Relaxed structures: Cs2TaSI5

In Cs2TaSI5, a fraction x of the Cs atoms was replaced by Tl. Every composition used one cell of 9 atoms with 2 of these sites, and the atoms and the lattice relaxed.

Cs2TaSI5 (I4mm), relaxed in LDA (GPAW):
{"group": "I4mm", "cell": {"a": 7.72, "c": 11.138}, "sites": [["Cs", "4b", 0, 0.5, 0.4989], ["I", "2a", 0, 0, 0.4874], ["I", "8c", 0.2492, 0.2492, 0.7488], ["S", "2a", 0, 0, 0.0233], ["Ta", "2a", 0, 0, 0.2189]]}

Cs2TaSI5 (I4mm), relaxed in r2SCAN+rVV10+SOC (our DFT code):
{"group": "I4mm", "cell": {"a": 7.954, "c": 11.468}, "sites": [["Cs", "4b", 0, 0.5, 0.4986], ["I", "2a", 0, 0, 0.4847], ["I", "8c", 0.2469, 0.2469, 0.248], ["S", "2a", 0, 0, 0.0291], ["Ta", "2a", 0, 0, 0.2196]]}

Cs2TaSI5 (I4mm), relaxed in rMS-RPBEl (VASP):
{"group": "I4mm", "cell": {"a": 8.649, "c": 12.798}, "sites": [["Cs", "4b", 0, 0.5, 0.4998], ["I", "2a", 0, 0, 0.4634], ["I", "8c", 0.229, 0.229, 0.246], ["S", "2a", 0, 0, 0.0526], ["Ta", "2a", 0, 0, 0.2228]]}

Cs2TaSI5 (I4mm), relaxed in optB88-vdW (CP2K):
{"group": "I4mm", "cell": {"a": 8.034, "c": 11.535}, "sites": [["Cs", "4b", 0, 0.5, 0.4981], ["I", "2a", 0, 0, 0.4847], ["I", "8c", 0.2472, 0.2472, 0.2476], ["S", "2a", 0, 0, 0.0304], ["Ta", "2a", 0, 0, 0.2207]]}

CsTlTaSI5 (Imm2), unstable to distortion according to a learned potential, relaxed in PBEsol (our DFT code):
{"group": "Imm2", "cell": {"a": 7.71, "b": 7.879, "c": 11.36}, "sites": [["Cs", "2b", 0, 0.5, 0.497], ["I", "2a", 0, 0, 0.5098], ["I", "8e", 0.2479, 0.2521, 0.2448], ["S", "2a", 0, 0, 0.9656], ["Ta", "2a", 0, 0, 0.7734], ["Tl", "2b", 0, 0.5, 0.0525]]}

CsTlTaSI5 (Imm2), unstable to distortion according to a learned potential, relaxed in r2SCAN (our DFT code):
{"group": "Imm2", "cell": {"a": 7.908, "b": 8.095, "c": 11.622}, "sites": [["Cs", "2b", 0, 0.5, 0.4986], ["I", "2a", 0, 0, 0.5115], ["I", "8e", 0.2483, 0.2435, 0.7459], ["S", "2a", 0, 0, 0.9606], ["Ta", "2a", 0, 0, 0.7732], ["Tl", "2b", 0, 0.5, 0.05]]}

CsTlTaSI5 (Imm2), unstable to distortion according to a learned potential, relaxed in LDA (GPAW):
{"group": "Imm2", "cell": {"a": 7.577, "b": 7.708, "c": 10.917}, "sites": [["Cs", "2b", 0, 0.5, 0.5022], ["I", "2a", 0, 0, 0.4952], ["I", "8e", 0.2457, 0.2491, 0.755], ["S", "2a", 0, 0, 0.0236], ["Ta", "2a", 0, 0, 0.2229], ["Tl", "2b", 0, 0.5, 0.9586]]}

CsTlTaSI5 (Imm2), unstable to distortion according to a learned potential, relaxed in r2SCAN+rVV10+SOC (our DFT code):
{"group": "Imm2", "cell": {"a": 7.794, "b": 7.939, "c": 11.19}, "sites": [["Cs", "2b", 0, 0.5, 0.5008], ["I", "2a", 0, 0, 0.4924], ["I", "8e", 0.2494, 0.2529, 0.7531], ["S", "2a", 0, 0, 0.0276], ["Ta", "2a", 0, 0, 0.2228], ["Tl", "2b", 0, 0.5, 0.9667]]}

CsTlTaSI5 (Imm2), unstable to distortion according to a learned potential, relaxed in rMS-RPBEl (VASP) (doubtful: it relaxed to a cell whose proportions differ from the given one's by over 8%):
{"group": "Imm2", "cell": {"a": 8.231, "b": 8.716, "c": 13.63}, "sites": [["Cs", "2b", 0, 0.5, 0.4958], ["I", "2a", 0, 0, 0.5374], ["I", "8e", 0.2404, 0.2283, 0.7408], ["S", "2a", 0, 0, 0.9204], ["Ta", "2a", 0, 0, 0.7609], ["Tl", "2b", 0, 0.5, 0.0997]]}

Tl2TaSI5 (I4mm), unstable to distortion according to a learned potential, relaxed in PBEsol (our DFT code):
{"group": "I4mm", "cell": {"a": 7.693, "c": 10.812}, "sites": [["I", "2a", 0, 0, 0.4983], ["I", "8c", 0.248, 0.248, 0.7572], ["S", "2a", 0, 0, 0.0219], ["Ta", "2a", 0, 0, 0.2242], ["Tl", "4b", 0, 0.5, 0.4748]]}

Tl2TaSI5 (I4mm), unstable to distortion according to a learned potential, relaxed in r2SCAN (our DFT code):
{"group": "I4mm", "cell": {"a": 7.9, "c": 11.082}, "sites": [["I", "2a", 0, 0, 0.4955], ["I", "8c", 0.248, 0.248, 0.2548], ["S", "2a", 0, 0, 0.0276], ["Ta", "2a", 0, 0, 0.2242], ["Tl", "4b", 0, 0.5, 0.478]]}

Tl2TaSI5 (I4mm), unstable to distortion according to a learned potential, relaxed in LDA (GPAW):
{"group": "I4mm", "cell": {"a": 7.569, "c": 10.44}, "sites": [["I", "2a", 0, 0, 0.5005], ["I", "8c", 0.2463, 0.2463, 0.7559], ["S", "2a", 0, 0, 0.0107], ["Ta", "2a", 0, 0, 0.2191], ["Tl", "4b", 0, 0.5, 0.4844]]}

Tl2TaSI5 (I4mm), unstable to distortion according to a learned potential, relaxed in optB88-vdW (CP2K):
{"group": "I4mm", "cell": {"a": 7.909, "c": 10.894}, "sites": [["I", "2a", 0, 0, 0.4934], ["I", "8c", 0.2495, 0.2495, 0.2492], ["S", "2a", 0, 0, 0.0167], ["Ta", "2a", 0, 0, 0.218], ["Tl", "4b", 0, 0.5, 0.4988]]}
